Relaxed structures: amorphous SiO2/HfO2 with an oxide layer of 50% P and 50% Sn

Each slab has the added oxide between SiO2 below and HfO2 above. Learned potentials melted, quenched and relaxed it. DFT then relaxed only its middle, for up to 12 steps.

A slab (Hf24O114P4Si24Sn4), relaxed in r2SCAN:
170
Lattice="10.5 0 0 0 10.5 0 0 0 30" pbc="T T F"
O 8.882 0.385 5.063
O 0.942 1.291 5.157
O 3.593 0.827 5.29
O 0.524 9.231 5.286
O 6.196 0.616 5.376
O 0.556 6.672 5.518
Si 10.387 0.167 5.643
O 2.601 3.229 5.799
Si 7.65 1.052 5.909
Si 2.325 1.642 5.899
O 7.774 2.646 5.856
O 9.667 4.363 6.015
O 2.803 8.039 6.022
Si 1.197 8.036 6.139
O 5.389 7.23 6.205
Si 4.857 0.524 6.274
O 7.023 5.058 6.279
Si 8.195 3.984 6.635
O 4.294 5.002 6.61
Si 0.125 5.529 6.584
Si 5.708 5.776 6.867
Si 4.173 8.086 6.883
Si 2.924 4.26 7.014
O 4.696 9.592 6.975
O 1.544 5.079 7.244
O 10.269 0.291 7.254
O 7.701 0.554 7.461
O 2.305 1.253 7.503
O 4.858 1.587 7.532
O 9.619 6.216 7.678
O 0.794 8.129 7.736
O 8.339 3.732 8.232
O 8.791 8.791 8.158
Si 8.999 10.402 8.164
Si 3.509 1.893 8.409
O 3.242 3.494 8.419
O 3.883 7.493 8.377
Si 9.894 7.629 8.414
O 5.988 5.991 8.455
Si 4.946 6.809 9.395
O 9.179 0.25 9.751
Si 8.069 4.015 9.846
O 3.46 1.256 9.857
O 10.183 7.483 9.989
O 5.621 8.03 10.184
O 6.497 3.858 10.27
O 8.491 5.528 10.271
O 4.393 5.635 10.353
O 6.692 0.111 10.716
O 0.576 5.067 10.667
O 9.012 3.016 10.785
Si 9.878 6.161 10.838
Si 8.289 10.292 11.031
Si 5.194 4.416 11.086
Si 6.305 9.059 11.192
Si 3.258 1.883 11.335
O 7.913 8.698 11.338
O 4.185 3.201 11.403
O 1.687 2.224 11.593
Sn 0.222 3.446 11.692
O 3.712 0.722 12.321
O 8.918 0.331 12.422
O 9.764 6.473 12.418
O 5.622 5.075 12.507
O 5.428 9.171 12.525
O 2.91 8.738 13.016
Si 4.076 9.858 13.105
O 0.07 9.008 13.531
O 0.249 4.284 13.558
Si 10.349 5.911 13.803
Si 9.652 10.307 13.775
O 0.094 1.195 14.033
O 3.523 4.419 14.013
Si 5.081 4.799 13.997
O 1.377 6.408 14.269
O 6.077 3.58 14.453
Sn 1.699 8.469 14.509
O 4.195 10.294 14.63
O 5.326 6.119 14.916
O 6.528 1.193 15.029
O 9.372 6.274 14.994
O 1.927 2.386 15.246
O 8.851 10.114 15.158
P 0.979 1.209 15.325
Sn 2.012 4.447 15.273
P 6.721 2.631 15.488
O 6.154 8.374 15.513
O 1.624 10.357 15.453
O 8.203 3.003 15.632
P 5.973 6.968 16.067
Sn 5.471 10.208 16.052
O 2.825 8.12 16.178
O 0.378 4.592 16.442
O 7.267 6.315 16.462
O 0.015 1.391 16.55
O 0.524 7.756 16.688
O 5.972 2.834 16.8
O 3.181 4.563 16.864
Hf 9.261 6.521 16.98
Hf 8.793 10.305 17.147
Hf 9.615 3.228 17.172
O 5.006 6.955 17.249
P 1.852 8.146 17.379
O 6.874 10.333 17.501
O 4.315 10.204 17.612
O 8.636 8.32 17.664
O 8.578 4.743 18.009
O 8.363 1.818 18.129
O 1.728 9.436 18.155
Hf 3.982 5.547 18.275
O 2.311 7.022 18.393
Hf 6.508 2.947 18.748
O 5.497 4.588 18.975
O 9.728 10.199 19.012
O 10.431 3.129 19.103
O 10.146 6.57 19.095
Hf 5.376 10.033 19.259
O 6.488 8.422 19.506
O 5.612 1.52 19.58
Hf 8.4 8.48 19.776
Hf 9.181 1.374 20.037
O 2.958 5.023 20.031
Hf 9.15 4.998 20.047
O 3.644 9.014 20.099
Hf 1.852 10.096 20.146
O 3.02 1.59 20.188
O 7.852 3.248 20.31
Hf 1.414 6.608 20.305
Hf 1.627 3.042 20.376
O 7.686 10.424 20.42
O 7.916 6.564 20.461
O 0.602 1.287 20.723
O 0.905 8.483 20.713
O 0.517 4.892 20.896
O 5.147 6.754 21.533
O 5.204 10.282 21.528
O 5.147 3.312 21.579
Hf 4.197 1.543 22.022
O 8.632 1.567 22.029
O 2.679 6.774 22.046
O 8.582 8.533 21.968
O 2.679 3.303 22.107
O 8.593 4.887 22.061
Hf 4.21 5.04 22.087
Hf 4.223 8.514 22.087
O 2.72 10.263 22.115
Hf 7.115 3.268 22.379
Hf 7.114 6.771 22.379
Hf 7.115 10.269 22.382
O 6.225 1.519 23.004
O 0.2 3.259 23.035
O 6.226 5.019 22.997
O 0.199 6.764 23.038
O 6.224 8.519 23.006
O 0.199 10.263 23.047
Hf 9.639 5.017 23.739
Hf 9.637 8.517 23.747
Hf 9.637 1.517 23.752
O 3.277 1.515 23.925
O 3.279 5.019 23.924
O 3.281 8.517 23.935
Hf 1.951 3.264 23.972
Hf 1.952 6.765 23.974
Hf 1.952 10.263 23.977
O 8.423 3.266 24.098
O 8.421 6.761 24.094
O 8.42 10.263 24.105
O 0.911 1.517 24.821
O 0.912 5.012 24.812
O 0.91 8.511 24.819

A slab (Hf24O114P4Si24Sn4), relaxed in r2SCAN:
170
Lattice="10.5 0 0 0 10.5 0 0 0 30" pbc="T T F"
O 8.595 2.858 5.28
O 10.207 0.818 5.545
O 0.786 3.398 5.457
O 5.875 2.416 5.602
O 2.65 5.409 5.619
O 3.262 2.797 5.755
O 3.583 8.041 5.829
O 1.741 9.798 5.821
Si 10.053 2.413 5.883
O 4.184 0.282 6.041
Si 7.246 3.088 6.182
Si 2.167 3.931 6.16
O 9.866 8.601 6.239
Si 4.482 1.883 6.286
O 5.073 6.066 6.393
Si 3.532 6.531 6.433
O 7.477 7.368 6.43
Si 3.209 9.513 6.416
Si 0.245 10.005 6.355
O 7.181 4.684 6.464
Si 6.567 6.095 6.967
Si 8.673 8.107 7.263
O 10.048 2.59 7.493
O 7.49 2.323 7.591
O 2.063 4.099 7.794
O 4.572 2.184 7.875
O 0.291 10.341 7.945
O 2.935 6.519 7.953
O 3.147 9.309 8.019
O 8.343 9.506 8.058
Si 8.811 2.454 8.513
O 8.938 7.068 8.532
O 6.499 6.269 8.588
Si 2.335 5.307 8.865
Si 9.527 10.202 8.955
O 8.998 1.15 9.433
Si 4.668 1.708 9.395
O 8.857 3.788 9.394
O 4.792 0.092 9.545
Si 7.664 6.819 9.572
Si 3.531 9.561 9.562
O 1.044 5.809 9.718
O 3.411 4.866 9.999
O 3.26 2.148 10.078
O 5.971 2.316 10.137
O 7.207 8.23 10.227
O 9.915 9.325 10.234
O 3.957 8.235 10.38
O 2.309 10.268 10.372
O 7.908 5.722 10.747
Si 8.66 4.277 10.913
Si 2.375 1.23 11.094
Si 0.642 5.882 11.287
O 7.22 0.287 11.393
O 0.935 1.849 11.484
Si 6.761 1.863 11.494
O 10.08 4.7 11.617
Si 3.579 5.055 11.588
Si 7.149 9.155 11.575
O 7.936 3.016 11.67
O 0.15 7.335 11.773
Si 10.028 8.857 11.781
O 4.648 6.225 11.901
Si 4.436 7.858 11.899
O 2.071 5.647 12.155
O 5.774 8.689 12.293
O 3.895 3.738 12.405
O 8.506 8.774 12.398
O 3.228 1.166 12.489
O 5.767 1.949 12.746
O 0.383 9.87 12.664
O 3.279 8.144 12.98
Si 4.231 2.297 13.135
Sn 0.316 1.302 13.341
Sn 2.406 6.813 14.118
O 9.456 3.023 14.252
O 4 2.333 14.678
O 8.246 2.969 14.782
O 1.847 4.957 14.989
O 1.142 7.811 15.146
O 3.935 6.093 15.29
Sn 9.599 9.832 15.474
O 6.837 8.765 15.916
O 5.331 0.224 16.003
O 7.937 0.477 16.143
P 2.917 5.194 16.114
O 7.405 5.638 16.162
O 9.316 8.073 16.434
P 6.657 10.18 16.483
O 2.366 1.013 16.553
Hf 4.283 1.969 16.623
O 3.523 3.97 16.747
O 6.11 2.608 16.777
Sn 7.555 3.824 16.791
O 0.595 9.751 16.958
Hf 0.695 7.451 17.132
O 2.296 6.145 17.168
Hf 7.548 7.292 17.175
O 10.038 5.785 17.528
P 1.821 0.014 17.552
O 9.351 3.398 17.556
O 2.803 9.317 17.765
O 5.667 7.451 18.034
O 6.612 10.039 18.06
P 10.063 4.51 18.395
O 4.372 0.941 18.513
O 0.976 4.066 18.697
O 6.737 4.44 18.675
O 1.341 0.727 18.82
Hf 4.628 9.173 18.84
O 8.257 7.405 19.025
O 0.721 7.853 19.111
O 9.222 10.146 19.175
Hf 5.201 5.865 19.301
O 3.688 4.727 19.465
O 9.258 4.722 19.692
O 3.894 7.435 19.738
Hf 7.423 0.356 19.96
O 8.625 2.011 20.193
Hf 10.442 0.925 20.34
Hf 9.363 8.376 20.282
Hf 7.52 3.903 20.447
Hf 2.08 4.164 20.447
O 3.198 9.782 20.368
Hf 4.199 1.103 20.529
Hf 2.161 7.985 20.529
O 5.681 9.928 20.456
O 6.147 2.283 20.774
O 6.344 5.649 20.889
O 0.694 2.615 20.953
O 3.161 2.596 20.973
O 1.45 6.064 20.986
O 0.619 9.497 20.991
O 8.081 9.52 21.225
O 4.637 0.758 22.562
O 9.888 0.764 22.556
O 4.633 4.261 22.559
O 9.882 4.263 22.557
O 4.636 7.761 22.562
O 9.885 7.755 22.559
O 7.165 0.758 22.748
O 7.161 4.258 22.75
O 1.913 0.756 22.758
O 1.911 4.258 22.762
O 1.913 7.752 22.76
O 7.162 7.758 22.75
Hf 0.798 2.507 23.043
Hf 6.047 2.507 23.04
Hf 0.796 6.005 23.049
Hf 6.046 6.008 23.039
Hf 0.8 9.505 23.043
Hf 6.046 9.508 23.044
Hf 3.384 0.755 24.147
Hf 8.634 0.758 24.139
Hf 3.385 4.255 24.148
Hf 8.631 4.257 24.141
Hf 3.384 7.754 24.149
Hf 8.632 7.756 24.141
O 4.677 2.507 24.513
O 9.925 2.51 24.512
O 4.68 6.008 24.516
O 9.926 6.007 24.521
O 4.678 9.51 24.519
O 9.926 9.511 24.509
O 2.236 2.506 24.574
O 7.484 2.508 24.567
O 2.237 6.005 24.58
O 7.485 6.008 24.565
O 2.235 9.504 24.572
O 7.485 9.508 24.567

A slab (Hf24O114P4Si24Sn4), relaxed in r2SCAN:
170
Lattice="10.5 0 0 0 10.5 0 0 0 30" pbc="T T F"
O 2.804 2.815 5.337
O 8.186 3.61 5.319
O 4.209 0.537 5.548
O 5.684 2.677 5.485
O 9.304 6.249 5.575
O 7.726 0.898 5.703
O 0.268 4.088 5.658
O 0.856 7.983 5.76
Si 4.201 2.12 5.91
Si 7.235 2.443 5.993
Si 9.264 4.665 5.992
O 8.827 8.846 6.002
O 6.186 9.282 5.981
O 3.549 8.567 6.068
Si 1.425 3.113 6.229
Si 9.853 7.605 6.311
Si 4.667 9.713 6.369
Si 7.643 9.903 6.394
O 0.707 1.694 6.623
Si 2.077 8.446 6.744
O 1.689 9.894 7.348
O 4.124 2.274 7.516
O 8.797 4.752 7.546
O 7.365 2.613 7.615
O 1.978 3.761 7.614
Si 0.971 0.713 7.906
O 10.065 7.369 7.938
O 2.145 7.383 7.976
O 4.688 10.034 7.958
O 7.71 10.076 8.005
Si 2.926 2.761 8.483
Si 7.881 3.848 8.533
O 10.11 0.345 8.668
O 1.993 1.491 8.913
Si 0.854 7.152 8.941
O 6.596 4.556 9.178
Si 8.64 10.457 9.263
Si 4.693 10.07 9.544
O 8.918 3.446 9.699
O 3.528 3.615 9.681
O 0.918 5.706 9.684
O 4.658 1.082 10.133
O 7.888 1.097 10.156
O 0.825 8.216 10.178
O 3.439 9.296 10.244
O 5.987 9.351 10.239
O 6.139 6.778 10.337
O 8.794 9.234 10.308
Si 6.46 5.242 10.636
Si 3.761 3.964 11.228
Si 8.969 3.862 11.261
Si 1.063 5.306 11.263
Si 6.058 8.081 11.255
O 5.218 4.615 11.442
O 7.871 5.062 11.434
O 10.497 4.168 11.629
O 2.566 4.92 11.681
Si 4.639 1.341 11.752
Si 7.679 1.356 11.756
Si 0.798 8.101 11.806
Si 3.542 9.149 11.875
Si 8.605 9.162 11.93
O 3.706 2.605 12.099
O 6.154 1.645 12.174
O 8.538 2.637 12.2
O 0.704 6.553 12.197
O 4.719 8.064 12.183
O 7.369 8.145 12.189
O 4.011 0.063 12.503
O 2.126 8.732 12.46
O 10.04 8.782 12.515
O 8.214 0.084 12.562
O 5.86 6.07 14.624
O 1.276 4.488 14.74
O 9.975 6.442 14.836
O 8.317 8.35 14.763
O 4.526 3.911 14.937
O 6.008 9.787 15.044
O 7.038 3.921 15.385
P 5.743 4.753 15.467
P 0.739 5.725 15.502
O 1.824 6.826 15.453
Sn 6.433 7.823 15.561
P 9.134 7.508 15.766
Sn 2.744 3.481 15.889
O 7.55 0.997 16.193
P 6.33 0.085 16.332
O 2.221 1.769 16.536
O 7.983 6.748 16.481
O 4.718 7.943 16.634
O 10.084 8.243 16.665
O 5.212 0.988 16.841
O 9.876 2.077 16.772
Hf 8.119 2.86 16.818
O 0.18 5.272 16.83
O 5.484 5.176 16.899
Sn 3.147 6.802 16.975
O 2.873 4.889 17.175
O 6.677 9.433 17.364
Hf 0.785 1.343 17.991
O 6.633 3.099 18.336
O 1.747 7.172 18.332
O 1.706 9.987 18.3
O 8.931 3.826 18.457
O 1.14 3.261 18.683
O 9.689 10.362 18.668
O 4.094 3.217 18.751
O 4.176 6.677 18.77
O 6.638 6.661 18.811
Hf 0.24 8.574 18.802
Hf 5.225 1.548 18.886
Sn 0.075 4.951 18.882
O 9.637 6.74 18.9
Hf 5.473 8.392 18.912
O 4.418 10.163 18.872
Hf 5.438 4.933 19.006
O 6.921 1.24 19.928
O 1.714 1.378 20.01
O 7.014 8.744 20.109
Hf 2.803 10.187 20.133
Hf 2.646 3.237 20.178
Hf 8.036 3.191 20.183
O 1.597 5.131 20.233
Hf 8.093 6.754 20.196
Hf 8.384 10.333 20.213
Hf 2.743 6.811 20.252
O 6.841 4.821 20.434
O 1.591 8.524 20.442
O 4.113 4.991 20.648
O 4.209 8.39 20.64
O 9.45 8.532 20.622
O 4.141 1.523 20.663
O 9.333 1.62 20.704
O 9.375 4.911 20.671
O 2.979 3.245 22.309
O 8.23 3.253 22.312
O 8.232 6.75 22.314
O 2.985 6.751 22.308
O 8.234 10.25 22.313
O 2.983 10.256 22.313
O 5.508 3.248 22.506
O 0.258 3.251 22.509
O 0.26 6.749 22.503
O 5.51 6.751 22.51
O 0.26 10.25 22.511
O 5.512 10.251 22.504
Hf 4.393 1.499 22.797
Hf 9.646 1.499 22.797
Hf 4.397 4.999 22.792
Hf 9.644 5 22.797
Hf 4.398 8.501 22.794
Hf 9.646 8.499 22.797
Hf 1.731 3.248 23.896
Hf 6.979 3.249 23.897
Hf 1.732 6.748 23.892
Hf 6.983 6.749 23.9
Hf 1.732 10.249 23.898
Hf 6.981 10.25 23.896
O 0.583 1.5 24.324
O 3.025 1.501 24.272
O 5.832 1.499 24.323
O 8.273 1.502 24.268
O 0.585 5.002 24.322
O 3.026 4.999 24.262
O 5.834 4.999 24.321
O 8.275 5.001 24.272
O 0.585 8.497 24.323
O 3.026 8.501 24.264
O 5.835 8.503 24.325
O 8.276 8.499 24.27

A slab (Hf24O114P4Si24Sn4), relaxed in r2SCAN:
170
Lattice="10.5 0 0 0 10.5 0 0 0 30" pbc="T T F"
O 7.322 1.73 5.322
O 6.641 9.567 5.402
O 9.236 10.458 5.43
O 0.609 8.67 5.547
O 7.77 4.581 5.639
O 7.495 7.1 5.588
O 1.306 0.767 5.79
Si 7.697 0.242 5.874
O 10.034 6.24 5.853
O 2.22 6.694 6.047
O 4.83 7.526 5.989
Si 6.352 8.117 6.133
Si 0.179 10.134 6.085
Si 7.357 3.101 6.228
Si 8.454 5.959 6.23
O 3.028 2.708 6.261
O 4.219 4.967 6.35
Si 0.727 7.261 6.347
Si 3.73 6.478 6.614
O 5.844 3.1 6.846
Si 1.938 1.7 6.962
Si 4.263 3.494 7.016
O 8.655 2.882 7.157
O 7.672 0.173 7.508
O 6.643 8.289 7.716
O 0.143 10.117 7.715
O 0.671 2.4 7.763
O 8.443 6.073 7.863
O 0.541 7.594 7.948
O 2.887 0.908 8.049
O 3.634 6.554 8.211
Si 9.725 2.888 8.344
Si 7.491 9.409 8.517
O 3.903 3.24 8.609
Si 0.024 8.908 8.796
O 10.012 4.357 8.979
O 8.897 8.79 8.977
Si 3.502 1.796 9.265
Si 9.014 5.57 9.273
O 4.17 8.849 9.41
O 9.227 1.986 9.601
Si 3.901 7.263 9.626
O 4.774 0.967 9.784
O 6.66 9.749 9.858
O 7.763 5.019 10.145
O 9.871 6.562 10.227
Si 5.093 9.944 10.189
O 0.561 9.333 10.253
O 2.465 1.977 10.473
O 5.129 6.632 10.505
O 2.567 6.961 10.496
Si 9.341 2.005 11.224
O 2.031 4.408 11.233
O 9.302 0.424 11.656
O 0.251 2.586 11.743
Si 1.836 2.86 11.665
Si 7.782 4.627 11.72
Si 2.31 5.914 11.702
Si 10.312 9.627 11.704
O 8.197 3.038 11.846
O 4.788 9.764 11.754
Si 9.924 6.726 11.851
Si 5.22 6.241 12.093
O 9.495 8.267 12.124
O 6.303 5.036 12.277
O 0.95 6.479 12.418
O 8.894 5.605 12.452
O 3.699 5.854 12.577
O 0.974 9.871 12.785
O 5.659 7.568 12.946
O 2.575 2.507 13.054
Si 4.858 8.972 13.142
O 3.435 8.69 13.793
O 5.777 10.022 14.072
Sn 1.603 8.965 14.413
O 6.298 1.98 14.623
Sn 2.251 2.132 14.935
O 0.109 7.767 14.918
P 5.509 0.655 15.088
O 4.05 0.981 15.149
O 6.001 4.489 15.103
O 0.543 3.112 15.213
O 1.466 0.291 15.387
P 6.622 3.177 15.666
O 8.128 3.202 15.793
O 3.027 3.427 16.217
O 3.571 6.358 16.162
O 6.233 0.291 16.367
O 7.705 7.995 16.445
O 2.403 8.545 16.406
Sn 4.49 4.624 16.53
Hf 9.513 7.252 16.476
Hf 9.945 3.326 16.747
O 5.839 2.979 16.957
O 4.852 8.316 17.006
P 3.482 7.623 17.087
O 9.857 5.319 17.181
O 10.478 1.46 17.384
Hf 1.182 10.245 17.401
O 10.374 8.673 17.464
Sn 6.585 9.215 17.544
O 2.871 0.087 18.257
O 5.095 5.44 18.282
O 3.048 7.293 18.485
O 8.095 9.681 18.796
O 8.724 3.271 18.895
O 0.735 3.492 18.93
O 8.582 6.879 19.05
O 5.632 10.191 19.095
O 0.598 6.828 19.215
O 0.348 10.326 19.305
Hf 10.095 1.681 19.446
Hf 9.904 5.168 19.441
Hf 9.902 8.538 19.564
O 5.608 3.526 19.748
P 4.929 4.882 19.711
Hf 3.819 0.025 19.947
O 3.441 4.888 20.133
O 3.265 1.87 20.429
O 8.487 1.337 20.58
Hf 7.405 3.054 20.593
Hf 2.011 3.319 20.648
Hf 2.14 7.177 20.551
Hf 7.133 10.215 20.62
O 5.661 5.762 20.739
Hf 7.424 6.98 20.747
O 3.236 8.787 20.654
O 8.303 4.981 20.794
O 6.057 1.443 21.125
O 0.605 1.942 21.099
O 0.759 5.071 21.068
O 0.677 8.373 21.136
O 6.055 8.491 21.081
O 8.557 8.628 21.067
O 7.177 3.336 22.746
O 7.178 6.832 22.744
O 7.179 10.333 22.746
O 1.929 3.331 22.753
O 1.931 6.837 22.752
O 1.93 10.333 22.756
O 4.648 3.334 22.938
O 9.903 3.335 22.946
O 4.652 6.834 22.946
O 9.901 6.837 22.941
O 4.652 10.337 22.939
O 9.904 10.334 22.946
Hf 0.52 1.585 23.238
Hf 5.768 1.586 23.225
Hf 0.516 5.087 23.231
Hf 5.765 5.083 23.228
Hf 0.52 8.584 23.237
Hf 5.768 8.586 23.226
Hf 3.182 3.333 24.336
Hf 8.429 3.334 24.332
Hf 3.182 6.834 24.336
Hf 8.429 6.834 24.331
Hf 3.186 10.334 24.337
Hf 8.432 10.333 24.332
O 1.887 1.585 24.714
O 7.136 1.587 24.699
O 1.884 5.088 24.704
O 7.131 5.085 24.703
O 1.89 8.583 24.711
O 7.136 8.585 24.7
O 4.331 1.584 24.755
O 9.576 1.584 24.759
O 4.326 5.08 24.756
O 9.574 5.087 24.755
O 4.332 8.587 24.755
O 9.578 8.582 24.759

A slab (Hf24O114P4Si24Sn4), relaxed in r2SCAN:
170
Lattice="10.5 0 0 0 10.5 0 0 0 30" pbc="T T F"
O 2.17 0.05 5.332
O 9.89 1.242 5.291
O 4.675 0.869 5.357
O 7.197 1.579 5.534
O 4.207 8.718 5.693
O 5.341 3.475 5.812
Si 0.76 0.581 5.984
Si 3.661 10.243 5.961
Si 5.706 1.906 6.077
O 4.379 6.017 6.071
O 2.787 3.875 6.173
Si 8.631 1.666 6.284
Si 4.265 4.461 6.526
Si 4.683 7.5 6.684
O 0.191 9.733 6.691
O 0.354 4.46 6.842
O 1.183 1.843 6.909
O 8.65 3.185 6.873
O 6.298 7.531 6.945
Si 1.56 3.396 7.121
O 8.454 5.859 7.248
O 8.646 0.603 7.527
Si 9.352 4.511 7.477
O 3.704 10.429 7.587
O 5.608 1.663 7.694
Si 7.62 7.162 7.832
O 8.622 8.437 7.829
Si 9.533 9.768 7.833
O 3.813 7.754 8.039
O 4.452 4.374 8.15
Si 4.726 0.668 8.617
O 2.054 3.38 8.666
O 9.582 4.357 9.073
Si 3.229 4.332 9.206
O 2.536 5.772 9.175
O 10.242 9.965 9.3
O 7.014 6.922 9.355
Si 3.193 7.218 9.399
O 5.761 10.261 9.463
O 3.762 1.381 9.719
O 1.839 7.996 9.835
O 4.472 7.205 10.388
O 3.808 4.082 10.65
Si 9.41 4.794 10.592
O 10.167 6.252 10.709
Si 6.069 7.208 10.671
O 7.798 4.566 10.799
Si 0.207 10.099 10.858
Si 0.891 7.306 11.009
O 1.669 0.343 11.061
Si 5.84 10.094 11.089
Si 3.204 0.882 11.177
O 6.455 8.633 11.326
O 0.214 8.645 11.601
O 4.305 10.252 11.637
O 9.538 0.372 11.661
O 6.876 0.615 11.805
O 10.016 3.823 11.767
O 6.263 6.189 11.908
O 2.03 6.607 11.909
Si 6.869 4.723 12.131
O 3.371 2.114 12.233
Si 3.997 3.617 12.172
O 5.621 3.711 12.407
Si 8.277 0.569 12.65
O 3.155 4.593 13.148
Si 9.214 3.496 13.152
O 8.547 2.044 13.269
O 7.985 4.563 13.326
Si 2.425 6.04 13.37
O 8.172 9.967 13.847
O 0.956 6.029 14.084
O 3.401 6.983 14.218
O 10.365 3.627 14.3
O 6.159 7.573 14.52
O 5.504 0.312 15.023
Sn 6.847 9.279 15.121
O 5.042 2.781 15.315
O 2.066 3.172 15.446
P 0.609 3.494 15.642
Sn 4.747 6.776 15.648
Sn 0.341 6.655 15.806
P 5.773 1.568 15.87
O 7.306 1.645 16.018
O 8.835 6.722 16.015
O 8.248 4.288 16.231
O 1.109 8.36 16.162
O 10.396 2.331 16.377
O 3.904 5.183 16.447
O 0.469 4.785 16.49
O 4.298 8.456 16.657
Hf 3.619 3.333 16.852
P 8.029 5.671 16.851
O 6.496 5.977 16.893
O 6.947 9.054 17.036
O 2 0.77 17.071
Hf 2.532 9.401 17.157
O 5.137 1.473 17.297
Sn 8.552 2.568 17.327
O 9.151 0.822 18.344
O 2.159 3.172 18.266
O 8.435 5.683 18.317
Hf 0.752 1.613 18.503
O 2.217 7.711 18.546
Hf 5.64 8.695 18.512
O 7.122 3.279 18.611
O 9.882 3.237 18.724
O 3.886 9.996 18.684
O 4.611 3.605 18.798
O 4.619 6.819 18.768
O 1.003 9.791 18.859
O 10.333 7.416 19.012
Hf 6.006 5.358 19.144
Hf 5.832 1.723 19.331
P 1.001 8.299 19.334
O 6.585 10.325 19.392
O 6.905 7.413 19.493
O 1.937 1.568 20.17
Hf 3.011 3.531 20.175
O 2.108 5.231 20.213
Hf 8.491 0.162 20.265
Hf 8.65 3.517 20.345
Hf 3.31 6.818 20.323
Hf 8.676 6.831 20.274
Hf 3.005 10.341 20.442
O 7.289 5.09 20.588
O 4.405 1.555 20.715
O 7.286 1.86 20.657
O 1.635 8.427 20.746
O 9.802 1.637 20.801
O 4.601 5.2 20.772
O 9.777 5.171 20.84
O 4.353 8.688 20.799
O 9.246 8.802 20.753
O 3.313 3.423 22.447
O 8.564 3.417 22.443
O 8.558 6.926 22.443
O 3.304 10.43 22.448
O 8.555 10.427 22.441
O 3.306 6.932 22.451
O 0.592 3.424 22.635
O 5.841 3.425 22.635
O 0.584 6.926 22.642
O 5.833 6.927 22.644
O 0.582 10.427 22.642
O 5.832 10.426 22.643
Hf 4.72 1.677 22.93
Hf 9.97 1.676 22.927
Hf 4.724 5.174 22.931
Hf 9.975 5.172 22.926
Hf 4.718 8.678 22.936
Hf 9.969 8.677 22.928
Hf 2.057 3.424 24.029
Hf 7.309 3.421 24.026
Hf 2.055 6.926 24.032
Hf 7.308 6.924 24.028
Hf 2.053 10.428 24.032
Hf 7.305 10.425 24.028
O 3.348 1.677 24.404
O 8.598 1.671 24.401
O 3.352 5.175 24.4
O 8.603 5.171 24.394
O 3.347 8.682 24.408
O 8.599 8.676 24.398
O 0.906 1.68 24.457
O 6.158 1.678 24.456
O 0.911 5.174 24.455
O 6.164 5.173 24.456
O 0.906 8.677 24.455
O 6.159 8.676 24.458
